Relaxed surfaces of Ba6CaNi2W3O18 (P-3m1)

Miller indices refer to the conventional cell with roughly a = 5.8 Å, c = 14.2 Å. A slab's termination, or an adsorbate's site, needn't be the most stable one. Unless it was free, the lattice is the bulk crystal's, which may come from another functional.

A (0001) slab with O2H added as an adsorbate (12 Ba, 2 Ca, 1 H, 4 Ni, 38 O and 6 W atoms, net moment 1 μB), relaxed in r2SCAN with the first 19 atoms held:
63
Lattice="5.7768 0 0 0 10.0057 0 0 0 30.0177" pbc="T T F"
Ni 5.774 3.339 7.218
O 0.003 1.605 7.771
O 1.503 4.213 7.8
O 4.27 4.218 7.796
Ba 5.771 6.812 7.809
Ba 2.887 1.493 7.925
O 2.885 6.528 7.892
O 1.345 9.234 7.904
O 4.426 9.237 7.904
W 2.886 5.052 8.95
W 5.776 9.949 8.927
O 1.371 0.792 10.082
O 4.406 0.792 10.082
Ba 0 3.335 10.108
O 2.888 3.42 10.082
O 1.517 5.794 10.082
O 4.26 5.794 10.082
Ba 2.888 8.338 10.108
O 0 8.423 10.082
Ni 2.896 1.681 11.288
Ni 0.002 6.66 11.314
Ba 5.774 0.04 12.407
O 1.516 7.521 12.446
O 1.401 2.563 12.55
O 4.413 2.554 12.479
O 0.017 4.947 12.51
Ba 2.881 4.973 12.451
O 4.281 7.513 12.484
O 2.911 9.925 12.471
W 5.759 3.341 13.633
W 2.881 8.334 13.554
O 1.533 9.108 14.637
O 5.732 1.79 14.713
O 4.374 4.113 14.692
Ba 5.764 6.672 14.717
O 2.845 6.791 14.722
O 4.213 9.078 14.706
Ba 2.88 1.68 14.828
O 1.273 4.129 14.823
Ca 0.02 9.978 16.069
Ca 2.894 5.014 16.172
Ba 2.933 8.395 17.126
O 1.648 0.909 17.237
O 4.721 5.934 17.233
O 4.302 0.796 17.492
O 2.994 3.194 17.508
Ba 5.765 3.249 17.503
O 0.269 8.229 17.479
O 1.661 5.991 17.917
W 2.874 1.607 18.575
W 0.024 6.638 18.571
O 4.326 7.659 19.423
O 1.462 2.302 19.545
O 2.725 9.826 19.544
Ba 5.732 0.061 19.733
O 4.169 2.252 19.718
O 5.575 5.183 19.653
Ba 2.904 4.649 20.087
O 1.075 7.657 20.12
Ni 2.795 8.132 20.281
H 1.161 6.718 21.457
O 3.039 6.869 21.584
O 1.823 6.217 22.026

A (0001) slab (12 Ba, 2 Ca, 4 Ni, 36 O and 6 W atoms), relaxed in r2SCAN with the first 19 atoms held:
60
Lattice="5.7768 0 0 0 10.0057 0 0 0 30.0177" pbc="T T F"
Ni 5.774 3.339 7.218
O 0.003 1.605 7.771
O 1.503 4.213 7.8
O 4.27 4.218 7.796
Ba 5.771 6.812 7.809
Ba 2.887 1.493 7.925
O 2.885 6.528 7.892
O 1.345 9.234 7.904
O 4.426 9.237 7.904
W 2.886 5.052 8.95
W 5.776 9.949 8.927
O 1.371 0.792 10.082
O 4.406 0.792 10.082
Ba 0 3.335 10.108
O 2.888 3.42 10.082
O 1.517 5.794 10.082
O 4.26 5.794 10.082
Ba 2.888 8.338 10.108
O 0 8.423 10.082
Ni 2.888 1.673 11.283
Ni 5.776 6.66 11.324
Ba -0.001 0.031 12.413
Ba 2.887 4.985 12.442
O 1.383 2.53 12.519
O 4.394 2.528 12.519
O -0.001 4.925 12.459
O 1.503 7.516 12.492
O 4.275 7.519 12.493
O 2.889 9.919 12.456
W 0 3.349 13.611
W 2.888 8.349 13.567
O 1.335 4.164 14.698
O 4.44 4.161 14.696
O 1.553 9.135 14.679
O 4.221 9.135 14.684
Ba 2.889 1.676 14.793
O 0.003 1.839 14.777
Ba 0 6.683 14.795
O 2.89 6.827 14.752
Ca 2.889 4.998 16.105
Ca 0.002 9.989 16.113
Ba 2.889 8.326 17.147
O 2.889 3.048 17.229
O 0.006 8.078 17.307
Ba 0.001 3.346 17.421
O 1.555 0.693 17.571
O 4.228 0.697 17.572
O 1.386 5.809 17.611
O 4.41 5.802 17.592
W 2.891 1.716 18.584
W 0.001 6.647 18.641
O 1.527 2.557 19.504
O 4.253 2.56 19.506
Ba 0.001 0.206 19.722
O 1.366 7.621 19.681
O 4.391 7.613 19.655
Ba 2.896 4.916 19.796
O 5.772 5.259 19.819
O 2.894 0.247 19.974
Ni 2.884 8.473 20.205

A (0001) slab with OH added as an adsorbate (12 Ba, 2 Ca, 1 H, 4 Ni, 37 O and 6 W atoms, net moment 1 μB), relaxed in r2SCAN with the first 19 atoms held:
62
Lattice="5.7768 0 0 0 10.0057 0 0 0 30.0177" pbc="T T F"
Ni 2.89 8.335 7.218
O 2.887 0.06 7.757
Ba 2.899 4.849 7.762
O 1.397 7.457 7.789
O 4.389 7.464 7.788
Ba 0 0.192 7.887
O 4.256 2.449 7.898
O 1.527 2.453 7.899
O 5.772 5.123 7.885
W 2.889 1.726 8.907
W 0.003 6.618 8.93
O 1.554 0.897 10.074
O 4.223 0.897 10.074
O 2.888 3.209 10.074
O 1.335 5.9 10.074
O 4.442 5.9 10.074
O 0 8.212 10.074
Ba 0 3.335 10.158
Ba 2.888 8.338 10.158
Ca 2.89 5.016 11.449
Ca 0 9.996 11.44
Ba 2.89 1.649 12.691
Ba 0 6.69 12.743
O 0.001 1.812 12.758
O 1.335 4.125 12.78
O 4.445 4.13 12.785
O 2.887 6.809 12.811
O 1.556 9.122 12.84
O 4.229 9.112 12.845
W 0.002 3.332 13.89
W 2.886 8.345 13.964
O 1.385 2.531 14.98
O 4.393 2.529 14.978
O 0.003 4.933 15.023
O 1.492 7.53 15.049
Ba 0.001 0.014 15.128
Ba 2.892 4.994 15.071
O 4.266 7.518 15.058
O 2.892 9.924 15.071
Ni 5.767 6.661 16.222
Ni 2.894 1.681 16.254
Ba 5.773 3.29 17.285
O 2.895 3.411 17.381
O 1.376 0.848 17.469
O 4.402 0.862 17.474
O 1.517 5.826 17.463
O 4.284 5.782 17.49
Ba 2.892 8.356 17.487
O 5.761 8.427 17.457
W 2.856 5.021 18.539
W 5.774 9.946 18.616
O 1.462 4.117 19.55
Ba 2.871 1.55 19.64
O 4.25 4.048 19.621
O 1.339 9.238 19.63
O 4.418 9.273 19.636
O 2.921 6.421 19.701
O 0.022 1.657 19.771
Ba 5.766 6.715 19.85
Ni 5.729 3.366 20.429
O 0.187 4.248 22.011
H 5.253 4.074 22.637

A (0001) slab with OH added as an adsorbate (12 Ba, 2 Ca, 1 H, 4 Ni, 37 O and 6 W atoms, net moment 1 μB), relaxed in r2SCAN with the first 19 atoms held:
62
Lattice="5.7768 0 0 0 10.0057 0 0 0 30.0177" pbc="T T F"
Ni 2.89 8.335 7.218
O 2.887 0.06 7.757
Ba 2.899 4.849 7.762
O 1.397 7.457 7.789
O 4.389 7.464 7.788
Ba 0 0.192 7.887
O 4.256 2.449 7.898
O 1.527 2.453 7.899
O 5.772 5.123 7.885
W 2.889 1.726 8.907
W 0.003 6.618 8.93
O 1.554 0.897 10.074
O 4.223 0.897 10.074
O 2.888 3.209 10.074
O 1.335 5.9 10.074
O 4.442 5.9 10.074
O 0 8.212 10.074
Ba 0 3.335 10.158
Ba 2.888 8.338 10.158
Ca 2.888 5.017 11.448
Ca 5.776 9.995 11.439
Ba 2.888 1.652 12.686
O 5.765 1.821 12.748
Ba 5.776 6.686 12.742
O 1.331 4.129 12.777
O 4.442 4.145 12.791
O 2.878 6.808 12.809
O 1.549 9.116 12.848
O 4.228 9.102 12.842
W 5.776 3.337 13.888
W 2.885 8.339 13.963
O 1.381 2.524 14.962
O 4.389 2.539 14.972
O 0.014 4.936 15.033
Ba 5.774 0.014 15.11
Ba 2.887 4.991 15.084
O 1.499 7.52 15.065
O 4.265 7.505 15.061
O 2.898 9.918 15.062
Ni 2.882 1.689 16.234
Ni 5.767 6.672 16.228
Ba 5.765 3.293 17.288
O 1.38 0.846 17.421
O 4.395 0.88 17.44
O 2.84 3.433 17.353
O 5.745 8.46 17.431
O 4.297 5.738 17.539
Ba 2.892 8.365 17.485
O 1.504 5.827 17.567
W 5.768 0.004 18.577
W 2.869 4.994 18.579
O 4.159 3.82 19.602
O 1.33 9.266 19.598
O 4.429 9.316 19.619
Ba 2.856 1.52 19.664
O 0.062 1.715 19.703
O 1.523 4.055 19.67
O 3.022 6.361 19.764
Ba 0.038 6.848 19.83
Ni 5.726 3.442 20.366
O 5.539 4.797 21.572
H 4.579 4.849 21.693

A (0001) slab with OH added as an adsorbate (12 Ba, 2 Ca, 1 H, 4 Ni, 37 O and 6 W atoms, net moment 1 μB), relaxed in r2SCAN with the first 19 atoms held:
62
Lattice="5.7768 0 0 0 10.0057 0 0 0 30.0177" pbc="T T F"
Ni 2.89 8.335 7.218
O 2.887 0.06 7.757
Ba 2.899 4.849 7.762
O 1.397 7.457 7.789
O 4.389 7.464 7.788
Ba 0 0.192 7.887
O 4.256 2.449 7.898
O 1.527 2.453 7.899
O 5.772 5.123 7.885
W 2.889 1.726 8.907
W 0.003 6.618 8.93
O 1.554 0.897 10.074
O 4.223 0.897 10.074
O 2.888 3.209 10.074
O 1.335 5.9 10.074
O 4.442 5.9 10.074
O 0 8.212 10.074
Ba 0 3.335 10.158
Ba 2.888 8.338 10.158
Ca 2.89 5.015 11.448
Ca 0 9.995 11.439
Ba 2.89 1.647 12.687
Ba 0 6.69 12.739
O 0.002 1.81 12.759
O 1.338 4.122 12.782
O 4.447 4.128 12.782
O 2.886 6.807 12.811
O 1.555 9.119 12.839
O 4.228 9.111 12.843
W 0.002 3.331 13.889
W 2.886 8.343 13.963
O 1.383 2.528 14.983
O 4.391 2.528 14.975
O 0.002 4.931 15.021
O 1.492 7.528 15.049
Ba 0 0.012 15.124
Ba 2.891 4.992 15.066
O 4.265 7.517 15.057
O 2.89 9.923 15.07
Ni 5.766 6.659 16.221
Ni 2.892 1.676 16.253
Ba 5.766 3.284 17.283
O 2.898 3.405 17.382
O 1.375 0.841 17.47
O 4.402 0.858 17.47
O 1.515 5.823 17.46
O 4.281 5.777 17.487
Ba 2.886 8.35 17.486
O 5.76 8.422 17.457
W 2.852 5.017 18.535
W 5.769 9.94 18.616
O 1.458 4.112 19.546
Ba 2.863 1.549 19.637
O 4.249 4.046 19.619
O 1.333 9.236 19.633
O 4.412 9.267 19.633
O 2.925 6.412 19.702
O 0.018 1.655 19.767
Ba 5.759 6.705 19.85
Ni 5.727 3.363 20.427
O 0.191 4.272 21.995
H 5.228 4.169 22.604

A (0001) slab with O added as an adsorbate (12 Ba, 2 Ca, 4 Ni, 37 O and 6 W atoms, net moment 2 μB), relaxed in r2SCAN with the first 19 atoms held:
61
Lattice="5.7768 0 0 0 10.0057 0 0 0 30.0177" pbc="T T F"
Ni 2.89 8.335 7.218
O 2.887 0.06 7.757
Ba 2.899 4.849 7.762
O 1.397 7.457 7.789
O 4.389 7.464 7.788
Ba 0 0.192 7.887
O 4.256 2.449 7.898
O 1.527 2.453 7.899
O 5.772 5.123 7.885
W 2.889 1.726 8.907
W 0.003 6.618 8.93
O 1.554 0.897 10.074
O 4.223 0.897 10.074
O 2.888 3.209 10.074
O 1.335 5.9 10.074
O 4.442 5.9 10.074
O 0 8.212 10.074
Ba 0 3.335 10.158
Ba 2.888 8.338 10.158
Ca 2.89 5.016 11.448
Ca 0.001 9.996 11.441
Ba 2.891 1.651 12.689
O 0.002 1.822 12.749
Ba 0.002 6.686 12.741
O 1.335 4.138 12.787
O 4.446 4.14 12.791
O 2.891 6.809 12.808
O 1.551 9.112 12.848
O 4.229 9.11 12.843
W 0.003 3.336 13.893
W 2.891 8.341 13.963
O 1.389 2.529 14.97
O 4.396 2.529 14.972
O 0.005 4.934 15.04
Ba 0.003 0.013 15.123
Ba 2.891 4.992 15.074
O 1.51 7.512 15.063
O 4.274 7.512 15.06
O 2.894 9.919 15.065
Ni 2.895 1.685 16.244
Ni 0.004 6.682 16.231
Ba 0.008 3.283 17.296
O 1.391 0.852 17.442
O 4.401 0.857 17.446
O 2.895 3.428 17.353
O 0.002 8.45 17.434
Ba 2.894 8.378 17.483
O 1.505 5.79 17.553
O 4.287 5.794 17.551
W 2.896 5.004 18.564
W 0.007 10 18.6
O 1.555 3.907 19.593
O 4.247 3.906 19.582
O 1.348 9.257 19.61
O 4.44 9.266 19.614
Ba 2.896 1.521 19.68
O 0.016 1.678 19.72
O 2.899 6.332 19.788
Ba 0 6.835 19.864
Ni 0.009 3.428 20.411
O 0.013 4.677 21.562

A (0001) slab with O added as an adsorbate (12 Ba, 2 Ca, 4 Ni, 37 O and 6 W atoms), relaxed in r2SCAN with the first 19 atoms held:
61
Lattice="5.7768 0 0 0 10.0057 0 0 0 30.0177" pbc="T T F"
Ni 2.89 8.335 7.218
O 2.887 0.06 7.757
Ba 2.899 4.849 7.762
O 1.397 7.457 7.789
O 4.389 7.464 7.788
Ba 0 0.192 7.887
O 4.256 2.449 7.898
O 1.527 2.453 7.899
O 5.772 5.123 7.885
W 2.889 1.726 8.907
W 0.003 6.618 8.93
O 1.554 0.897 10.074
O 4.223 0.897 10.074
O 2.888 3.209 10.074
O 1.335 5.9 10.074
O 4.442 5.9 10.074
O 0 8.212 10.074
Ba 0 3.335 10.158
Ba 2.888 8.338 10.158
Ca 2.89 5.006 11.448
Ca 5.776 9.998 11.438
Ba 2.891 1.643 12.698
Ba 5.775 6.688 12.728
O 0.013 1.791 12.805
O 1.348 4.107 12.797
O 4.457 4.114 12.779
O 2.888 6.789 12.807
O 1.566 9.106 12.804
O 4.236 9.09 12.825
W 0.004 3.334 13.909
W 2.882 8.338 13.943
O 4.382 2.549 15.002
O 1.385 2.562 15.033
O 5.766 4.94 15.021
O 1.484 7.534 15.024
O 4.25 7.512 15.049
O 2.889 9.932 15.029
Ba 0 0.005 15.123
Ba 2.898 4.993 15.063
Ni 5.737 6.68 16.213
Ni 2.9 1.656 16.257
Ba 5.742 3.263 17.312
O 1.403 0.811 17.43
O 4.409 0.843 17.445
O 1.478 5.821 17.405
O 5.749 8.413 17.413
O 4.251 5.738 17.509
Ba 2.892 8.376 17.452
O 2.962 3.381 17.573
W 2.739 5.08 18.531
W 0.018 9.938 18.606
Ba 2.884 1.482 19.633
O 1.39 4.242 19.597
O 1.353 9.162 19.58
O 4.42 9.257 19.61
O 0.111 1.563 19.713
O 2.924 6.469 19.673
O 4.15 4.072 19.859
Ba 5.65 6.76 19.852
Ni 0.019 3.259 20.457
O 4.616 4.595 21.172

A (0001) slab with O added as an adsorbate (12 Ba, 2 Ca, 4 Ni, 37 O and 6 W atoms), relaxed in r2SCAN with the first 19 atoms held:
61
Lattice="5.7768 0 0 0 10.0057 0 0 0 30.0177" pbc="T T F"
Ni 2.89 8.335 7.218
O 2.887 0.06 7.757
Ba 2.899 4.849 7.762
O 1.397 7.457 7.789
O 4.389 7.464 7.788
Ba 0 0.192 7.887
O 4.256 2.449 7.898
O 1.527 2.453 7.899
O 5.772 5.123 7.885
W 2.889 1.726 8.907
W 0.003 6.618 8.93
O 1.554 0.897 10.074
O 4.223 0.897 10.074
O 2.888 3.209 10.074
O 1.335 5.9 10.074
O 4.442 5.9 10.074
O 0 8.212 10.074
Ba 0 3.335 10.158
Ba 2.888 8.338 10.158
Ca 2.889 5.019 11.447
Ca 0.001 9.996 11.441
Ba 2.89 1.65 12.686
O 0 1.832 12.726
Ba 0.001 6.691 12.744
O 1.337 4.143 12.787
O 4.444 4.145 12.788
O 2.889 6.821 12.8
O 1.549 9.125 12.857
O 4.228 9.124 12.854
W 0 3.333 13.883
W 2.889 8.345 13.97
O 1.382 2.513 14.957
O 4.395 2.514 14.956
O 0.001 4.925 15.037
Ba 0 0.009 15.127
Ba 2.888 4.995 15.058
O 1.503 7.511 15.059
O 4.273 7.51 15.057
O 2.89 9.91 15.088
Ni 0.001 6.668 16.234
Ni 2.888 1.681 16.261
Ba 0.002 3.27 17.265
O 2.889 3.437 17.294
O 5.772 8.453 17.439
O 1.381 0.861 17.475
O 4.397 0.864 17.476
O 1.502 5.809 17.534
O 4.279 5.812 17.536
Ba 2.889 8.357 17.497
W 2.889 4.987 18.537
W 5.776 9.974 18.612
O 1.539 3.876 19.504
O 4.237 3.877 19.503
O 1.341 9.235 19.623
O 4.433 9.242 19.626
Ba 2.887 1.506 19.738
O 0.002 1.673 19.771
O 2.886 6.278 19.803
Ba 0 6.771 19.914
Ni 5.776 3.446 20.37
O 5.776 4.534 21.601

A (0001) slab with O added as an adsorbate (12 Ba, 2 Ca, 4 Ni, 37 O and 6 W atoms, net moment 2 μB), relaxed in r2SCAN with the first 19 atoms held:
61
Lattice="5.7768 0 0 0 10.0057 0 0 0 30.0177" pbc="T T F"
Ni 2.89 8.335 7.218
O 2.887 0.06 7.757
Ba 2.899 4.849 7.762
O 1.397 7.457 7.789
O 4.389 7.464 7.788
Ba 0 0.192 7.887
O 4.256 2.449 7.898
O 1.527 2.453 7.899
O 5.772 5.123 7.885
W 2.889 1.726 8.907
W 0.003 6.618 8.93
O 1.554 0.897 10.074
O 4.223 0.897 10.074
O 2.888 3.209 10.074
O 1.335 5.9 10.074
O 4.442 5.9 10.074
O 0 8.212 10.074
Ba 0 3.335 10.158
Ba 2.888 8.338 10.158
Ca 2.889 5.014 11.45
Ca 0 9.995 11.437
Ba 2.889 1.649 12.689
Ba 0 6.688 12.738
O 0 1.805 12.767
O 1.334 4.121 12.781
O 4.446 4.124 12.784
O 2.887 6.805 12.81
O 1.553 9.116 12.838
O 4.226 9.112 12.837
W 0.001 3.332 13.893
W 2.888 8.342 13.96
O 1.385 2.53 14.984
O 4.391 2.531 14.983
O 0.002 4.932 15.022
O 1.498 7.524 15.049
O 4.272 7.52 15.05
Ba 5.776 0.016 15.102
Ba 2.889 4.991 15.083
O 2.89 9.923 15.067
Ni 5.775 6.646 16.217
Ni 2.89 1.682 16.259
Ba 5.775 3.295 17.298
O 2.888 3.393 17.402
O 5.767 8.401 17.442
O 1.374 0.842 17.46
O 4.405 0.848 17.459
O 1.517 5.803 17.473
O 4.27 5.789 17.476
Ba 2.887 8.329 17.476
W 2.882 5.007 18.567
W 5.775 9.917 18.578
O 1.463 4.113 19.582
O 4.295 4.086 19.594
O 1.341 9.249 19.614
O 4.424 9.274 19.621
Ba 2.883 1.544 19.655
O 0.012 1.658 19.738
O 2.906 6.431 19.696
Ba 5.767 6.694 19.815
Ni 5.765 3.3 20.488
O 0.046 3.832 22.072

A (0001) slab with O2H added as an adsorbate (12 Ba, 2 Ca, 1 H, 4 Ni, 38 O and 6 W atoms, net moment 1 μB), relaxed in r2SCAN with the first 19 atoms held:
63
Lattice="5.7768 0 0 0 10.0057 0 0 0 30.0177" pbc="T T F"
Ni 2.89 8.335 7.218
O 2.887 0.06 7.757
Ba 2.899 4.849 7.762
O 1.397 7.457 7.789
O 4.389 7.464 7.788
Ba 0 0.192 7.887
O 4.256 2.449 7.898
O 1.527 2.453 7.899
O 5.772 5.123 7.885
W 2.889 1.726 8.907
W 0.003 6.618 8.93
O 1.554 0.897 10.074
O 4.223 0.897 10.074
O 2.888 3.209 10.074
O 1.335 5.9 10.074
O 4.442 5.9 10.074
O 0 8.212 10.074
Ba 0 3.335 10.158
Ba 2.888 8.338 10.158
Ca 2.891 5.008 11.45
Ca 0 9.997 11.437
Ba 2.891 1.647 12.696
Ba 0.001 6.685 12.728
O 0.012 1.794 12.795
O 1.34 4.113 12.785
O 4.454 4.116 12.78
O 2.896 6.786 12.817
O 1.56 9.091 12.804
O 4.231 9.097 12.83
W 0.005 3.335 13.903
W 2.883 8.336 13.948
O 4.389 2.55 14.996
O 1.39 2.558 15.012
O 0.003 4.945 15.02
O 1.488 7.526 15.035
O 2.867 9.93 15.028
Ba 5.772 0.009 15.104
Ba 2.895 4.992 15.086
O 4.26 7.524 15.058
Ni 5.77 6.665 16.203
Ni 2.889 1.662 16.254
Ba 5.769 3.287 17.31
O 1.365 0.847 17.445
O 4.384 0.787 17.378
O 0.006 8.399 17.438
O 2.939 3.371 17.515
O 1.572 5.799 17.467
O 4.308 5.751 17.49
Ba 2.873 8.366 17.466
W 2.892 5.023 18.579
W 5.746 9.956 18.573
O 5.624 1.656 19.635
O 1.471 4.221 19.647
O 4.4 9.245 19.587
O 1.314 9.272 19.609
Ba 2.856 1.543 19.683
O 2.977 6.449 19.705
Ba 5.756 6.757 19.728
O 4.39 4.168 19.759
Ni 0.052 3.276 20.435
O 1.098 2.566 21.74
O 1.204 3.737 22.561
H 0.555 3.539 23.253

A (0001) slab with O2H added as an adsorbate (12 Ba, 2 Ca, 1 H, 4 Ni, 38 O and 6 W atoms, net moment 1 μB), relaxed in r2SCAN with the first 19 atoms held:
63
Lattice="5.7768 0 0 0 10.0057 0 0 0 30.0177" pbc="T T F"
Ni 2.89 8.335 7.218
O 2.887 0.06 7.757
Ba 2.899 4.849 7.762
O 1.397 7.457 7.789
O 4.389 7.464 7.788
Ba 0 0.192 7.887
O 4.256 2.449 7.898
O 1.527 2.453 7.899
O 5.772 5.123 7.885
W 2.889 1.726 8.907
W 0.003 6.618 8.93
O 1.554 0.897 10.074
O 4.223 0.897 10.074
O 2.888 3.209 10.074
O 1.335 5.9 10.074
O 4.442 5.9 10.074
O 0 8.212 10.074
Ba 0 3.335 10.158
Ba 2.888 8.338 10.158
Ca 2.89 5.017 11.447
Ca 0.002 9.993 11.44
Ba 2.89 1.648 12.686
Ba 0.001 6.688 12.743
O 0.017 1.812 12.759
O 1.343 4.134 12.79
O 4.457 4.127 12.763
O 2.902 6.798 12.822
O 1.565 9.101 12.825
O 4.242 9.099 12.856
W 0 3.338 13.885
W 2.888 8.339 13.968
O 4.385 2.536 14.957
O 1.38 2.55 14.987
O 5.758 4.943 15.022
Ba 0 0.014 15.108
Ba 2.89 4.989 15.077
O 1.49 7.523 15.051
O 4.255 7.514 15.09
O 2.878 9.926 15.05
Ni 2.888 1.691 16.234
Ni 0.004 6.672 16.233
Ba 5.772 3.296 17.278
O 1.373 0.872 17.427
O 4.39 0.855 17.405
O 2.944 3.422 17.394
O 0.003 8.455 17.447
O 1.518 5.765 17.456
Ba 2.884 8.375 17.5
O 4.316 5.752 17.62
W 5.757 0.008 18.567
W 2.849 5.016 18.567
O 1.479 3.994 19.568
O 1.316 9.335 19.625
O 4.412 9.313 19.596
Ba 2.858 1.558 19.66
O 5.725 1.749 19.673
O 2.788 6.432 19.703
O 4.064 4.005 19.875
Ba 0.04 6.898 19.929
Ni 5.721 3.45 20.365
H 3.976 4.96 21.342
O 0.057 4.736 21.654
O 4.614 5.462 21.917

A (0001) slab with O2H added as an adsorbate (12 Ba, 2 Ca, 1 H, 4 Ni, 38 O and 6 W atoms, net moment 1 μB), relaxed in r2SCAN with the first 19 atoms held:
63
Lattice="5.7768 0 0 0 10.0057 0 0 0 30.0177" pbc="T T F"
Ni 2.89 8.335 7.218
O 2.887 0.06 7.757
Ba 2.899 4.849 7.762
O 1.397 7.457 7.789
O 4.389 7.464 7.788
Ba 0 0.192 7.887
O 4.256 2.449 7.898
O 1.527 2.453 7.899
O 5.772 5.123 7.885
W 2.889 1.726 8.907
W 0.003 6.618 8.93
O 1.554 0.897 10.074
O 4.223 0.897 10.074
O 2.888 3.209 10.074
O 1.335 5.9 10.074
O 4.442 5.9 10.074
O 0 8.212 10.074
Ba 0 3.335 10.158
Ba 2.888 8.338 10.158
Ca 2.889 5.015 11.448
Ca 0 9.996 11.439
Ba 2.888 1.648 12.687
Ba 5.776 6.69 12.739
O 0.005 1.81 12.762
O 1.335 4.127 12.786
O 4.445 4.125 12.78
O 2.891 6.807 12.809
O 1.553 9.114 12.836
O 4.227 9.113 12.842
W 5.775 3.333 13.892
W 2.887 8.343 13.961
O 1.38 2.535 14.987
O 4.388 2.529 14.976
O 5.768 4.933 15.024
O 1.497 7.522 15.048
Ba 5.774 0.014 15.116
Ba 2.886 4.992 15.064
O 4.268 7.521 15.057
O 2.883 9.924 15.065
Ni 2.885 1.682 16.248
Ni 0 6.662 16.225
Ba 5.769 3.296 17.294
O 2.908 3.411 17.384
O 0.002 8.428 17.442
O 4.401 0.849 17.457
O 1.375 0.864 17.465
O 1.508 5.791 17.457
O 4.286 5.798 17.505
Ba 2.892 8.354 17.482
W 2.88 5.022 18.532
W 0.001 9.95 18.599
Ba 2.896 1.548 19.636
O 1.501 4.062 19.58
O 1.351 9.25 19.612
O 4.433 9.259 19.624
O 4.223 4.096 19.67
O 2.838 6.422 19.701
O 0.002 1.652 19.755
Ba 0.028 6.773 19.887
Ni 0.03 3.346 20.438
H 3.976 4.839 21.193
O 5.664 4.432 21.908
O 4.428 5.109 22.042

A (0001) slab with O2H added as an adsorbate (12 Ba, 2 Ca, 1 H, 4 Ni, 38 O and 6 W atoms, net moment 1 μB), relaxed in r2SCAN with the first 19 atoms held:
63
Lattice="5.7768 0 0 0 10.0057 0 0 0 30.0177" pbc="T T F"
Ni 2.89 8.335 7.218
O 2.887 0.06 7.757
Ba 2.899 4.849 7.762
O 1.397 7.457 7.789
O 4.389 7.464 7.788
Ba 0 0.192 7.887
O 4.256 2.449 7.898
O 1.527 2.453 7.899
O 5.772 5.123 7.885
W 2.889 1.726 8.907
W 0.003 6.618 8.93
O 1.554 0.897 10.074
O 4.223 0.897 10.074
O 2.888 3.209 10.074
O 1.335 5.9 10.074
O 4.442 5.9 10.074
O 0 8.212 10.074
Ba 0 3.335 10.158
Ba 2.888 8.338 10.158
Ca 2.889 5.015 11.449
Ca 0.001 9.998 11.439
Ba 2.889 1.654 12.688
O 0.017 1.833 12.738
Ba 0 6.684 12.739
O 4.448 4.142 12.788
O 1.338 4.155 12.805
O 2.9 6.817 12.79
O 1.551 9.113 12.841
O 4.231 9.122 12.85
W 5.776 3.336 13.894
W 2.889 8.338 13.954
O 1.383 2.531 14.976
O 4.391 2.51 14.953
O 1.505 7.496 15.042
Ba 5.776 0.011 15.111
O 5.757 4.926 15.058
Ba 2.884 4.994 15.084
O 4.267 7.507 15.056
O 2.877 9.908 15.069
Ni 2.892 1.676 16.241
Ni 0.004 6.68 16.235
Ba 5.773 3.277 17.29
O 2.966 3.439 17.325
O 4.393 0.839 17.436
O 0.022 8.447 17.396
O 1.38 0.867 17.453
Ba 2.879 8.36 17.453
O 1.512 5.769 17.555
O 4.258 5.861 17.647
W 2.886 4.938 18.591
W 0.003 9.983 18.582
O 1.564 3.723 19.455
O 1.344 9.239 19.591
O 4.432 9.198 19.568
Ba 2.917 1.469 19.706
O 5.719 1.614 19.746
O 4.263 3.988 19.663
Ba 5.732 6.831 19.799
O 2.661 6.146 19.952
Ni 0.058 3.352 20.391
H 2.081 5.171 21.417
O 0.236 4.752 21.521
O 1.537 4.667 22.079

A (0001) slab (12 Ba, 2 Ca, 4 Ni, 36 O and 6 W atoms), relaxed in r2SCAN with the first 19 atoms held:
60
Lattice="5.7768 0 0 0 10.0057 0 0 0 30.0177" pbc="T T F"
Ni 2.89 8.335 7.218
O 2.887 0.06 7.757
Ba 2.899 4.849 7.762
O 1.397 7.457 7.789
O 4.389 7.464 7.788
Ba 0 0.192 7.887
O 4.256 2.449 7.898
O 1.527 2.453 7.899
O 5.772 5.123 7.885
W 2.889 1.726 8.907
W 0.003 6.618 8.93
O 1.554 0.897 10.074
O 4.223 0.897 10.074
O 2.888 3.209 10.074
O 1.335 5.9 10.074
O 4.442 5.9 10.074
O 0 8.212 10.074
Ba 0 3.335 10.158
Ba 2.888 8.338 10.158
Ca 2.889 5.012 11.45
Ca 0 9.995 11.438
Ba 2.889 1.645 12.696
Ba 0 6.69 12.736
O 0.003 1.802 12.778
O 1.335 4.121 12.784
O 4.445 4.121 12.782
O 2.891 6.799 12.807
O 1.554 9.105 12.828
O 4.228 9.104 12.831
W 0 3.336 13.889
W 2.888 8.337 13.953
O 1.386 2.547 14.997
O 4.39 2.546 14.994
O 5.775 4.936 15.023
O 1.503 7.516 15.045
O 4.269 7.515 15.05
O 2.888 9.925 15.046
Ba 5.776 0.006 15.118
Ba 2.888 4.994 15.106
Ni 0 6.665 16.22
Ni 2.888 1.675 16.251
Ba 0.001 3.3 17.261
O 1.375 0.847 17.441
O 4.401 0.849 17.44
O 0 8.412 17.426
O 2.89 3.388 17.502
O 1.496 5.762 17.502
O 4.282 5.761 17.51
Ba 2.886 8.352 17.464
W 2.885 5.036 18.617
W 5.774 9.963 18.595
Ba 2.884 1.534 19.617
O 1.346 9.237 19.596
O 4.419 9.239 19.592
O 0.001 1.583 19.748
O 2.876 6.523 19.662
Ba 5.775 6.789 19.71
O 1.515 4.191 19.765
O 4.245 4.199 19.781
Ni 5.768 3.33 20.252
